Relaxed structures from a DFT study of a Si dangling bond (backed by three Si) near the interface of HfO2/SiO2 on Si(001) (model 2)

They can include metastable forms and reference structures, such as a clean host or a free molecule. Learned potentials proposed many of the starting structures, and made any amorphous part.

A periodic cell (H3Hf33O130Si122, charge +1), relaxed in HSE06:
288
Lattice="10.8885 0 0 0 10.8885 0 -0.2638 -0.329 39.0348" pbc="T T T"
O 7.958 7.97 0.225
O 2.734 8.065 0.3
O 2.674 2.57 0.384
Si 1.648 6.888 0.615
Si 9.022 9.165 0.569
Si 1.58 1.418 0.737
Si 7.36 1.619 0.657
Si 8.971 3.428 0.743
Si 6.837 6.871 0.683
Si 3.753 3.707 0.813
Si 3.845 9.183 0.753
Si 10.774 8.015 1.749
Si 5.468 2.513 1.866
Si 8.024 5.229 1.919
Si 10.774 2.52 1.965
Si 2.671 10.722 2.046
Si 2.62 5.304 2.083
Si 5.37 8.024 2.089
Si 8.095 10.747 2.055
Si 9.461 6.627 3.206
Si 4.094 1.195 3.316
Si 1.207 3.929 3.348
Si 6.696 3.907 3.33
Si 1.219 9.33 3.267
Si 9.524 1.137 3.395
Si 4.027 6.62 3.412
Si 6.699 9.423 3.407
Si 2.664 2.563 4.634
Si 8.114 7.992 4.63
Si 8.1 2.543 4.66
Si 5.369 5.241 4.735
Si 10.76 5.301 4.68
Si 2.604 8 4.662
Si 10.844 10.665 4.731
Si 5.346 10.743 4.765
Si 1.33 1.179 6.02
Si 9.428 3.914 6.039
Si 1.265 6.635 6.03
Si 6.756 6.633 6.023
Si 6.743 1.212 6.059
Si 3.988 3.899 6.065
Si 3.962 9.348 6.051
Si 9.448 9.326 6.056
Si 10.827 2.54 7.356
Si 5.38 2.56 7.413
Si 2.625 5.28 7.392
Si 8.087 5.276 7.407
Si 5.357 7.976 7.37
Si 10.812 7.975 7.41
Si 2.637 10.713 7.421
Si 8.083 10.712 7.393
Si 4.022 1.182 8.742
Si 9.456 1.193 8.73
Si 1.275 3.906 8.736
Si 6.718 9.332 8.733
Si 6.73 3.933 8.78
Si 3.994 6.632 8.758
Si 9.453 6.624 8.769
Si 1.267 9.344 8.773
Si 2.654 2.549 10.067
Si 8.141 2.588 10.108
Si 10.804 5.249 10.113
Si 5.353 5.284 10.132
Si 2.65 8 10.137
Si 8.081 7.984 10.109
Si 5.368 10.695 10.079
Si 10.751 10.679 10.098
Si 1.259 1.173 11.35
Si 6.781 1.159 11.371
Si 4.019 3.874 11.463
Si 9.479 3.939 11.545
Si 1.251 6.625 11.464
Si 6.73 6.637 11.488
Si 9.406 9.326 11.513
Si 4.024 9.371 11.487
Si 5.422 2.458 12.738
Si 2.575 10.748 12.734
Si 0.006 2.501 12.789
Si 2.613 5.218 12.807
Si 8.037 10.735 12.839
Si 8.071 5.311 12.902
Si 10.747 7.932 12.869
Si 5.443 8.057 12.853
Si 3.946 1.209 14.067
Si 9.487 1.184 14.113
Si 3.966 6.722 14.085
Si 1.246 9.375 14.092
Si 1.315 3.835 14.227
Si 6.784 3.781 14.182
Si 6.663 9.492 14.326
Si 9.335 6.702 14.368
Si 4.8 4.74 14.815
Si 3.297 3.032 15.398
Si 10.515 4.944 15.393
Si 2.752 8.214 15.421
Si 10.642 10.548 15.445
Si 4.868 10.541 15.544
Si 8.397 2.642 15.569
Si 8.271 8.473 15.706
O 9.386 3.884 15.91
O 3.871 9.291 15.915
O 9.531 9.469 15.998
H 0.408 0.292 16.621
O 0.469 5.328 16.702
O 2.03 7.49 16.664
O 8.051 1.879 16.945
O 3.874 2.798 16.941
O 5.038 0.444 16.957
O 7.545 8.338 17.173
Si 1.164 6.467 17.56
Si 4.658 1.724 17.893
O -0.029 7.302 18.232
Si 7.607 1.461 18.461
O 2.145 5.632 18.535
O 7.545 10.718 18.497
O 6.091 2.091 18.58
Si 7.558 9.106 18.619
O 3.58 1.522 19.104
O 3.864 7.459 19.051
O 8.882 8.623 19.407
O 4.139 9.997 19.352
O 8.649 2.036 19.547
O 6.289 8.548 19.48
Si 10.316 7.895 19.63
Si 3.071 6.209 19.72
Si 4.713 8.578 19.851
Si 3.613 0.356 20.21
O 4.199 5.211 20.248
O 0.566 8.774 20.281
O 10.448 3.83 20.562
O 9.924 6.61 20.595
Si 9.641 2.426 20.822
O 6.795 5.799 20.806
O 2.203 -0.079 20.916
O 2.01 6.578 20.908
O 10.723 1.182 21.008
Si 5.414 5.139 21.315
O 4.578 0.693 21.443
O 4.201 8.417 21.392
O 5.537 3.588 21.694
Hf 1.94 8.523 21.733
O 6.966 10.472 21.716
Hf 0.242 5.247 21.849
Hf 8.252 6.701 21.769
Si 1.01 0.568 21.922
O 8.752 2.477 22.178
O 9.086 8.657 22.244
Si 5.667 0.22 22.502
O 6.808 7.971 22.655
Si 7.683 9.371 22.677
O 0.674 10.033 22.681
O 5.068 5.796 22.808
O 1.673 1.587 22.934
O 9.223 5.443 22.858
O 0.004 3.687 23.044
O 0.565 7.38 22.979
O 2.016 5.04 23.136
O 6.059 1.488 23.442
O 2.913 8.195 23.523
Hf 5.408 3.513 23.633
Hf 4.915 7.74 23.657
O 5.36 9.986 23.658
Hf 9.123 3.346 23.932
Hf 10.369 8.884 24.05
Hf 1.617 3.202 24.131
O 8.102 10.073 24.069
O 3.673 2.818 24.323
O 7.199 3.997 24.27
Hf 1.95 6.581 24.483
O 8.946 7.748 24.98
Hf 6.688 0.403 25.223
O -0.127 2.431 25.215
O 3.807 6.574 25.195
O 8.27 1.873 25.265
O 6.139 7.527 25.299
O 0.633 5.24 25.351
O 0.065 10.267 25.431
O 0.645 7.841 25.613
O 5.215 4.387 25.857
O 9.087 4.494 25.912
O 5.821 1.984 26.091
O 2.047 3.366 26.148
Hf 9.962 6.354 26.128
Hf 9.808 0.849 26.297
Hf 3.92 2.757 26.427
Hf 7.169 3.615 26.396
O 5.715 10.057 26.445
Hf 7.497 8.572 26.457
O 8.216 10.496 26.535
Hf 5.16 6.299 26.777
Hf 0.222 3.721 27.031
O 3.094 8.799 27.237
Hf 1.198 9.437 27.185
O 3.348 0.986 27.268
O 6.836 5.238 27.536
O 8.961 7.564 27.485
O 9.732 2.338 27.688
O 6.265 7.78 27.846
O 0.062 0.071 27.891
O 10.693 5.554 27.863
Hf 4.49 10.129 28.138
O 7.216 2.798 28.297
O 3.874 3.507 28.333
O 3.823 6.208 28.268
O 1.113 2.727 28.533
O 0.74 8.006 28.481
O 6.462 10.123 29.079
Hf 2.895 1.899 29.183
O 2.309 10.041 29.204
Hf 9.916 7.118 29.307
Hf 2.715 7.727 29.288
O 4.606 0.84 29.437
Hf 10.509 1.387 29.457
Hf 7.163 4.493 29.526
Hf 6.602 1.275 29.581
O 4.456 8.621 29.649
O 8.611 0.771 29.657
O 8.871 5.439 29.76
Hf 6.402 8.136 29.884
Hf 4.129 4.791 30.025
O 5.934 6.035 29.997
O 8.54 8.427 30.083
O 5.65 3.203 30.271
O 1.502 1.257 30.498
O 2.716 6.053 30.541
O 2.895 3.281 30.818
O 10.497 10.493 30.815
O 10.493 2.85 31.046
O -0.171 6.433 31.015
O 1.8 8.233 31.104
Hf 1.627 10.202 31.2
Hf 8.52 10.319 31.261
O 7.844 3.8 31.369
O 7.003 1.108 31.518
Hf 9.692 4.712 31.585
O 6.775 9.185 31.686
Hf 1.378 2.731 32.03
O 4.949 4.759 32.147
O 3.367 10.393 32.084
Hf 6.136 2.878 32.324
Hf 1.542 6.532 32.269
O 0.793 4.584 32.496
O 5.359 7.439 32.638
O 1.134 0.76 32.925
O 4.674 1.632 32.882
Si 6.174 8.75 33.141
Si 4.734 6.017 33.18
O 8.853 10.343 33.236
Si 4.188 0.159 33.294
O 9.006 5.362 33.303
O 3.168 6.235 33.381
O 0.573 7.594 33.622
O 5.312 9.967 33.758
O 6.558 3.329 34.19
O 7.39 8.442 34.174
Si 1.674 0.938 34.441
O 1.587 2.63 34.407
O 5.602 5.765 34.509
O 3.16 0.368 34.575
Si 8.544 9.535 34.603
Si 9.238 5.143 34.871
O 10.188 3.816 35.039
Si 0.024 7.641 35.117
Si 6.393 4.545 35.211
O 9.902 8.903 35.239
O 10.023 6.363 35.547
O 0.758 0.405 35.649
Si 0.798 3.569 35.553
O 7.87 4.976 35.704
O 1.628 4.903 35.794
O 7.904 10.397 35.84
O 1.315 7.544 36.137
O 5.485 4.259 36.519
Si 1.923 6.173 36.767
O 0.734 2.662 36.889
Si 0.239 1.123 37.012
O 3.539 6.181 36.966
O 9.531 1.068 37.133
Si 8.352 -0.03 37.312
Si 4.683 5.186 37.558
O 7.128 0.667 38.145
O 1.148 5.885 38.182
O 8.983 9.635 38.198
O 0.871 0.45 38.334
H 9.081 3.488 38.395
O 5.755 6.059 38.404
O 3.951 4.116 38.5
H 4.207 9.443 38.577

A periodic cell (H3Hf33O130Si122, net moment 1 μB), relaxed in HSE06:
288
Lattice="10.8885 0 0 0 10.8885 0 -0.2638 -0.329 39.0348" pbc="T T T"
O 7.956 7.973 0.216
O 2.732 8.065 0.288
O 2.671 2.571 0.376
Si 1.646 6.89 0.618
Si 9.02 9.165 0.573
Si 1.58 1.419 0.744
Si 7.358 1.62 0.659
Si 8.97 3.428 0.747
Si 6.838 6.873 0.687
Si 3.751 3.706 0.816
Si 3.841 9.182 0.755
Si 10.772 8.016 1.753
Si 5.465 2.514 1.869
Si 8.023 5.231 1.922
Si 10.773 2.521 1.969
Si 2.617 5.305 2.082
Si 5.367 8.024 2.09
Si 2.669 10.721 2.05
Si 8.092 10.748 2.055
Si 9.459 6.629 3.211
Si 4.092 1.196 3.321
Si 6.693 3.909 3.333
Si 1.216 9.332 3.271
Si 9.52 1.137 3.397
Si 1.205 3.932 3.351
Si 4.022 6.622 3.412
Si 6.696 9.424 3.408
Si 2.662 2.566 4.638
Si 8.111 7.993 4.634
Si 8.098 2.544 4.663
Si 5.362 5.242 4.734
Si 10.759 5.303 4.684
Si 2.602 8.001 4.665
Si 10.841 10.667 4.735
Si 5.345 10.745 4.769
Si 1.326 1.183 6.021
Si 9.426 3.917 6.042
Si 1.263 6.639 6.035
Si 6.745 6.634 6.021
Si 6.742 1.214 6.064
Si 3.985 3.901 6.071
Si 9.445 9.328 6.06
Si 3.958 9.352 6.054
Si 10.827 2.545 7.36
Si 5.379 2.562 7.42
Si 2.623 5.284 7.399
Si 8.076 5.277 7.402
Si 5.351 7.978 7.373
Si 10.808 7.979 7.415
Si 2.634 10.719 7.423
Si 8.082 10.713 7.4
Si 4.019 1.184 8.748
Si 9.457 1.197 8.735
Si 1.273 3.909 8.745
Si 6.713 9.332 8.736
Si 6.73 3.935 8.786
Si 3.991 6.637 8.766
Si 9.44 6.622 8.76
Si 1.268 9.35 8.774
Si 2.666 2.562 10.079
Si 8.138 2.584 10.117
Si 5.351 5.285 10.135
Si 10.783 5.251 10.104
Si 2.638 8.003 10.143
Si 8.077 7.981 10.108
Si 5.363 10.694 10.085
Si 10.758 10.688 10.103
Si 1.267 1.185 11.357
Si 6.764 1.167 11.379
Si 4.017 3.896 11.485
Si 1.226 6.619 11.451
Si 6.73 6.636 11.491
Si 9.399 9.336 11.505
Si 4.02 9.373 11.496
Si 9.476 3.938 11.554
Si 2.587 10.767 12.747
Si 0.024 2.518 12.802
Si 5.442 2.49 12.756
Si 2.601 5.265 12.786
Si 8.036 10.742 12.831
Si 8.053 5.295 12.914
Si 10.741 7.941 12.851
Si 5.428 8.04 12.857
Si 3.966 1.24 14.077
Si 9.494 1.183 14.107
Si 3.996 6.644 14.073
Si 1.26 9.361 14.082
Si 1.37 3.849 14.226
Si 6.743 3.806 14.223
Si 9.344 6.69 14.349
Si 6.667 9.482 14.311
Si 4.926 4.862 15.2
Si 3.383 3.103 15.402
Si 10.538 4.932 15.373
Si 2.803 8.177 15.362
Si 10.651 10.537 15.425
Si 8.386 2.659 15.537
Si 4.876 10.538 15.527
Si 8.282 8.462 15.683
O 9.424 3.863 15.898
O 3.873 9.296 15.893
O 9.534 9.465 15.992
H 0.412 0.279 16.606
O 2.082 7.473 16.636
O 0.443 5.348 16.71
O 8.059 1.891 16.935
O 5.06 0.401 16.971
O 3.8 2.709 16.971
O 7.567 8.326 17.17
Si 1.188 6.481 17.522
Si 4.651 1.683 17.888
O 0.021 7.356 18.209
Si 7.61 1.458 18.432
O 2.133 5.637 18.536
O 7.576 10.71 18.499
O 6.087 2.063 18.581
Si 7.577 9.099 18.602
O 3.596 1.487 19.131
O 3.901 7.425 19.075
O 8.886 8.597 19.424
O 4.144 9.956 19.392
O 8.647 2.027 19.544
O 6.319 8.542 19.492
Si 10.342 7.9 19.604
Si 3.072 6.186 19.712
Si 4.747 8.545 19.87
Si 3.63 0.329 20.228
O 4.172 5.164 20.262
O 0.566 8.779 20.303
O 10.466 3.799 20.574
O 9.959 6.598 20.561
Si 9.646 2.395 20.805
O 6.775 5.798 20.775
O 2.221 -0.11 20.947
O 2.02 6.574 20.911
O 10.73 1.151 20.995
Si 5.413 5.112 21.294
O 4.243 8.376 21.419
O 4.582 0.675 21.47
O 5.57 3.565 21.683
Hf 8.257 6.712 21.692
Hf 1.954 8.514 21.725
O 6.985 10.474 21.747
Hf 0.24 5.242 21.824
Si 1.012 0.55 21.921
O 8.777 2.443 22.181
O 9.094 8.655 22.26
Si 5.678 0.215 22.522
O 6.815 7.952 22.639
Si 7.684 9.353 22.695
O 0.679 10.024 22.698
O 9.194 5.448 22.796
O 5.076 5.754 22.805
O 1.656 1.591 22.927
O 0.572 7.366 22.98
O -0.008 3.725 23.076
O 2.028 5.028 23.134
O 6.055 1.486 23.467
O 2.918 8.186 23.525
Hf 5.405 3.536 23.619
Hf 4.919 7.725 23.632
O 5.367 9.974 23.671
Hf 9.114 3.328 23.922
Hf 10.382 8.861 24.04
Hf 1.614 3.196 24.128
O 8.079 10.026 24.111
O 3.68 2.818 24.322
O 7.198 3.984 24.276
Hf 1.96 6.566 24.475
O 8.96 7.723 24.98
Hf 6.68 0.395 25.236
O -0.13 2.416 25.211
O 3.818 6.556 25.186
O 8.268 1.86 25.268
O 6.144 7.518 25.286
O 0.653 5.23 25.367
O 0.06 10.249 25.435
O 0.658 7.829 25.616
O 5.221 4.378 25.861
O 9.096 4.485 25.91
O 5.828 1.968 26.138
O 2.044 3.337 26.148
Hf 9.975 6.342 26.13
Hf 9.808 0.836 26.296
Hf 3.926 2.752 26.422
Hf 7.175 3.603 26.398
Hf 7.516 8.563 26.43
O 5.71 10.045 26.45
O 8.213 10.493 26.555
Hf 5.172 6.298 26.767
Hf 0.223 3.708 27.027
O 3.095 8.799 27.235
Hf 1.197 9.423 27.173
O 3.348 0.983 27.271
O 6.843 5.231 27.535
O 8.976 7.562 27.48
O 9.737 2.324 27.688
O 6.29 7.774 27.832
O 0.07 0.061 27.891
O 10.693 5.538 27.87
Hf 4.49 10.132 28.138
O 7.236 2.799 28.306
O 3.874 3.509 28.328
O 3.834 6.211 28.262
O 1.114 2.724 28.538
O 0.748 7.997 28.479
O 6.464 10.126 29.08
Hf 2.9 1.901 29.181
O 2.319 10.032 29.212
Hf 9.924 7.113 29.303
Hf 2.722 7.728 29.285
O 4.61 0.844 29.439
Hf 10.517 1.379 29.456
Hf 7.168 4.493 29.525
Hf 6.608 1.274 29.58
O 4.467 8.617 29.639
O 8.618 0.768 29.662
O 8.871 5.442 29.766
Hf 6.416 8.139 29.865
Hf 4.134 4.793 30.017
O 5.938 6.037 29.992
O 8.552 8.428 30.078
O 5.653 3.205 30.267
O 1.511 1.253 30.498
O 2.72 6.052 30.536
O 2.9 3.283 30.816
O 10.505 10.488 30.817
O 10.498 2.843 31.047
O -0.164 6.428 31.012
O 1.808 8.229 31.105
Hf 1.635 10.198 31.2
Hf 8.526 10.315 31.262
O 7.849 3.795 31.368
O 7.004 1.107 31.517
Hf 9.698 4.708 31.583
O 6.784 9.175 31.68
Hf 1.385 2.728 32.03
O 4.956 4.761 32.143
O 3.376 10.386 32.085
Hf 6.139 2.88 32.321
Hf 1.547 6.528 32.267
O 0.798 4.58 32.493
O 5.354 7.444 32.644
O 1.145 0.758 32.926
O 4.672 1.634 32.873
Si 6.181 8.75 33.138
Si 4.739 6.016 33.18
O 8.854 10.343 33.236
Si 4.195 0.16 33.291
O 9.01 5.359 33.298
O 3.172 6.226 33.379
O 0.576 7.589 33.617
O 5.327 9.975 33.751
O 6.555 3.326 34.188
O 7.396 8.439 34.171
Si 1.683 0.938 34.444
O 1.594 2.63 34.404
O 5.61 5.764 34.505
O 3.171 0.369 34.574
Si 8.547 9.535 34.606
Si 9.241 5.139 34.867
O 10.194 3.815 35.03
Si 0.029 7.639 35.116
Si 6.394 4.541 35.214
O 9.909 8.902 35.232
O 10.023 6.363 35.541
O 0.77 0.404 35.65
Si 0.803 3.569 35.553
O 7.874 4.969 35.698
O 1.628 4.905 35.791
O 7.906 10.393 35.841
O 1.32 7.541 36.132
O 5.484 4.258 36.516
Si 1.926 6.171 36.773
O 0.736 2.661 36.884
Si 0.243 1.12 37.015
O 3.543 6.178 36.961
O 9.534 1.064 37.118
Si 8.354 -0.031 37.317
Si 4.685 5.184 37.565
O 7.131 0.672 38.14
O 1.146 5.886 38.18
O 8.986 9.634 38.195
O 0.871 0.451 38.335
H 9.077 3.483 38.395
O 5.759 6.056 38.4
O 3.948 4.112 38.496
H 4.202 9.443 38.578

A periodic cell (H3Hf33O130Si122, charge -1), relaxed in HSE06:
288
Lattice="10.8885 0 0 0 10.8885 0 -0.2638 -0.329 39.0348" pbc="T T T"
O 7.95 7.978 0.208
O 2.73 8.068 0.279
O 2.667 2.575 0.369
Si 1.641 6.896 0.624
Si 9.016 9.169 0.576
Si 1.577 1.424 0.75
Si 7.354 1.625 0.664
Si 6.835 6.878 0.69
Si 8.966 3.432 0.753
Si 3.745 3.71 0.819
Si 3.836 9.185 0.76
Si 10.767 8.021 1.758
Si 5.46 2.518 1.872
Si 8.019 5.236 1.926
Si 10.77 2.525 1.975
Si 2.613 5.309 2.084
Si 5.362 8.027 2.092
Si 2.666 10.725 2.054
Si 8.088 10.751 2.057
Si 9.455 6.633 3.216
Si 4.089 1.2 3.325
Si 6.689 3.912 3.337
Si 1.212 9.336 3.277
Si 9.517 1.14 3.401
Si 1.202 3.937 3.357
Si 4.018 6.624 3.416
Si 6.693 9.428 3.412
Si 2.66 2.571 4.644
Si 8.107 7.997 4.64
Si 8.094 2.547 4.668
Si 5.357 5.244 4.739
Si 10.756 5.308 4.691
Si 2.599 8.005 4.671
Si 10.836 10.671 4.741
Si 5.343 10.749 4.774
Si 1.323 1.188 6.026
Si 9.423 3.92 6.047
Si 1.26 6.643 6.043
Si 6.74 6.636 6.026
Si 6.739 1.218 6.072
Si 3.982 3.905 6.079
Si 9.441 9.331 6.068
Si 3.955 9.356 6.06
Si 10.826 2.55 7.366
Si 5.376 2.565 7.429
Si 2.618 5.288 7.409
Si 8.07 5.279 7.406
Si 5.347 7.981 7.378
Si 10.806 7.984 7.424
Si 2.632 10.725 7.428
Si 8.079 10.717 7.409
Si 9.457 1.204 8.742
Si 6.708 9.334 8.742
Si 4.016 1.187 8.758
Si 1.268 3.913 8.756
Si 6.728 3.938 8.797
Si 3.988 6.642 8.775
Si 9.436 6.622 8.763
Si 1.267 9.357 8.782
Si 2.667 2.57 10.089
Si 8.14 2.586 10.128
Si 5.346 5.286 10.144
Si 10.773 5.253 10.114
Si 8.072 7.979 10.109
Si 5.36 10.694 10.094
Si 10.761 10.7 10.112
Si 2.634 8.011 10.152
Si 1.268 1.199 11.374
Si 6.759 1.172 11.384
Si 4.015 3.9 11.501
Si 1.227 6.617 11.453
Si 6.728 6.638 11.497
Si 9.396 9.339 11.498
Si 4.018 9.376 11.512
Si 9.468 3.943 11.576
Si 2.598 -0.1 12.764
Si 0.037 2.542 12.826
Si 5.461 2.508 12.768
Si 2.613 5.289 12.794
Si 10.738 7.946 12.839
Si 8.037 10.742 12.824
Si 8.015 5.274 12.934
Si 5.407 8.016 12.867
Si 9.485 1.193 14.101
Si 3.971 1.288 14.091
Si 4.069 6.548 14.11
Si 1.269 9.354 14.072
Si 1.415 3.866 14.252
Si 6.635 3.868 14.284
Si 9.335 6.684 14.327
Si 6.661 9.475 14.296
Si 2.845 8.138 15.3
Si 3.501 3.223 15.413
Si 10.535 4.929 15.355
Si 10.652 10.537 15.407
Si 8.34 2.683 15.501
Si 4.872 10.541 15.505
Si 5.046 5.021 15.602
Si 8.285 8.458 15.663
O 9.422 3.852 15.865
O 3.867 9.296 15.861
O 9.53 9.469 15.982
H 0.407 0.275 16.595
O 2.111 7.443 16.587
O 0.357 5.386 16.734
O 8.059 1.899 16.922
O 5.083 0.359 16.979
O 3.782 2.648 16.967
O 7.594 8.32 17.174
Si 1.181 6.505 17.477
Si 4.657 1.655 17.869
O 0.063 7.461 18.164
Si 7.617 1.452 18.407
O 2.082 5.651 18.531
O 7.629 10.699 18.512
O 6.089 2.024 18.591
Si 7.583 9.092 18.592
O 3.602 1.466 19.127
O 3.925 7.383 19.072
O 4.099 9.916 19.39
O 8.646 2.028 19.538
O 8.847 8.523 19.479
O 6.318 8.562 19.497
Si 10.367 7.916 19.571
Si 3.057 6.164 19.687
Si 4.745 8.523 19.856
Si 3.633 0.314 20.214
O 4.123 5.116 20.264
O 0.548 8.808 20.322
O 10.016 6.584 20.493
O 10.492 3.755 20.599
O 6.73 5.812 20.717
Si 9.65 2.358 20.789
O 2.024 6.585 20.901
O 2.234 -0.116 20.968
O 10.723 1.104 20.97
Si 5.395 5.094 21.255
O 4.603 0.658 21.446
O 4.245 8.355 21.414
Hf 8.243 6.77 21.533
O 5.592 3.555 21.668
Hf 1.97 8.508 21.701
Hf 0.21 5.251 21.796
O 7.01 10.499 21.816
Si 1.007 0.536 21.912
O 8.804 2.394 22.185
O 9.087 8.686 22.301
Si 5.66 0.213 22.536
O 6.799 7.936 22.589
O 9.135 5.504 22.66
Si 7.655 9.33 22.739
O 0.694 10.02 22.714
O 5.062 5.726 22.782
O 1.605 1.62 22.906
O 0.576 7.348 22.97
O -0.064 3.818 23.148
O 2.026 5.014 23.122
O 6 1.482 23.502
O 2.91 8.175 23.512
Hf 5.379 3.579 23.599
Hf 4.911 7.723 23.598
O 5.31 9.952 23.653
Hf 9.075 3.288 23.918
Hf 10.408 8.824 24.015
Hf 1.582 3.204 24.125
O 7.953 9.924 24.216
O 3.664 2.849 24.32
O 7.18 3.971 24.277
Hf 1.969 6.547 24.456
O 8.982 7.686 24.959
O -0.162 2.394 25.203
O 3.822 6.552 25.173
Hf 6.629 0.403 25.265
O 8.241 1.842 25.272
O 6.142 7.521 25.255
O 0.683 5.222 25.396
O 0.018 10.223 25.435
O 0.674 7.815 25.609
O 5.217 4.39 25.863
O 9.093 4.48 25.899
O 2.013 3.287 26.147
Hf 9.988 6.329 26.127
O 5.813 1.975 26.199
Hf 9.785 0.822 26.301
Hf 3.913 2.773 26.415
Hf 7.162 3.609 26.401
Hf 7.55 8.57 26.358
O 5.658 10.053 26.45
O 8.179 10.51 26.598
Hf 5.181 6.322 26.751
Hf 0.205 3.694 27.025
O 3.076 8.823 27.225
Hf 1.174 9.408 27.153
O 3.337 1.007 27.284
O 6.842 5.24 27.53
O 9 7.584 27.454
O 9.727 2.312 27.688
O 6.33 7.789 27.795
O 0.069 0.056 27.888
O 10.672 5.524 27.879
Hf 4.464 10.162 28.14
O 7.246 2.818 28.316
O 3.854 3.543 28.32
O 3.84 6.24 28.25
O 0.748 7.99 28.475
O 1.095 2.736 28.55
O 6.449 10.154 29.075
Hf 2.896 1.935 29.184
O 2.32 10.026 29.226
Hf 9.92 7.12 29.29
Hf 2.72 7.749 29.282
O 4.598 0.869 29.451
Hf 10.516 1.378 29.457
Hf 7.161 4.51 29.524
Hf 6.602 1.29 29.577
O 4.475 8.627 29.617
O 8.613 0.78 29.671
O 8.857 5.463 29.773
Hf 6.429 8.165 29.817
Hf 4.133 4.823 30.007
O 5.934 6.062 29.98
O 8.56 8.451 30.057
O 5.641 3.227 30.258
O 1.516 1.262 30.498
O 2.716 6.071 30.529
O 2.892 3.311 30.815
O 10.504 10.499 30.82
O 10.493 2.847 31.049
O -0.165 6.434 31.002
O 1.804 8.239 31.109
Hf 1.637 10.207 31.204
Hf 8.522 10.325 31.261
O 7.842 3.803 31.363
O 6.987 1.12 31.516
Hf 9.693 4.716 31.578
O 6.789 9.166 31.666
Hf 1.383 2.739 32.029
O 4.958 4.786 32.136
O 3.378 10.388 32.087
Hf 6.127 2.898 32.314
Hf 1.54 6.536 32.263
O 0.789 4.589 32.489
O 5.324 7.47 32.666
O 1.149 0.767 32.927
O 4.65 1.659 32.856
Si 6.179 8.765 33.128
Si 4.73 6.031 33.183
O 8.846 10.356 33.235
Si 4.197 0.18 33.283
O 9.005 5.365 33.292
O 3.16 6.221 33.378
O 0.569 7.594 33.614
O 5.347 10.011 33.734
O 6.542 3.334 34.182
O 7.393 8.449 34.162
Si 1.687 0.95 34.445
O 1.592 2.642 34.402
O 5.605 5.771 34.503
O 3.177 0.384 34.57
Si 8.541 9.545 34.605
Si 9.236 5.145 34.862
O 10.19 3.823 35.022
Si 0.024 7.645 35.114
Si 6.384 4.547 35.213
O 9.906 8.911 35.224
O 10.012 6.372 35.535
Si 0.798 3.578 35.553
O 0.778 0.412 35.65
O 7.868 4.971 35.69
O 1.619 4.916 35.79
O 7.899 10.396 35.841
O 1.315 7.546 36.127
O 5.476 4.264 36.513
Si 1.921 6.179 36.778
O 0.729 2.667 36.88
Si 0.241 1.124 37.017
O 3.539 6.182 36.956
O 9.533 1.063 37.103
Si 8.351 -0.028 37.32
Si 4.68 5.188 37.57
O 7.131 0.68 38.138
O 1.138 5.895 38.179
O 8.984 9.636 38.193
O 0.868 0.457 38.336
H 9.071 3.481 38.398
O 5.758 6.06 38.398
O 3.939 4.115 38.492
H 4.196 9.446 38.581
